Relaxed point defects in Lu5Cu2Pd2 (I4/mmm)

Each is one defect in a periodic cell, named by the atoms that it adds and removes. Nearby atoms may have rearranged, and its site needn't be the most stable one. Unless it was free, the lattice is the bulk crystal's, which may come from another functional.

One interstitial H atom (Cu4HLu10Pd4), relaxed in r2SCAN with the lattice free:
19
Lattice="3.4096 3.4096 0 1.6997 -1.6997 16.2262 0 -0.0001 -32.4524" pbc="T T T"
Cu 1.697 1.688 -30.789
Pd 1.706 1.662 -27.384
Pd 0.03 -0.014 -21.3
Cu 3.414 3.404 -17.895
Lu 1.705 1.698 -16.229
Cu 3.411 3.407 -14.563
Lu 1.71 1.695 -12.867
Lu 5.099 1.7 -12.867
Lu 1.737 1.693 -9.448
Lu 5.071 1.702 -9.448
H 3.404 1.697 -8.116
Lu 3.4 0.03 -6.783
Lu 3.409 3.364 -6.783
Lu 3.402 0.003 -3.365
Lu 3.407 3.392 -3.365
Cu 1.695 1.69 -1.668
Lu 3.404 3.397 -0.002
Pd 1.693 -1.676 5.069
Pd 3.368 -0.001 11.153
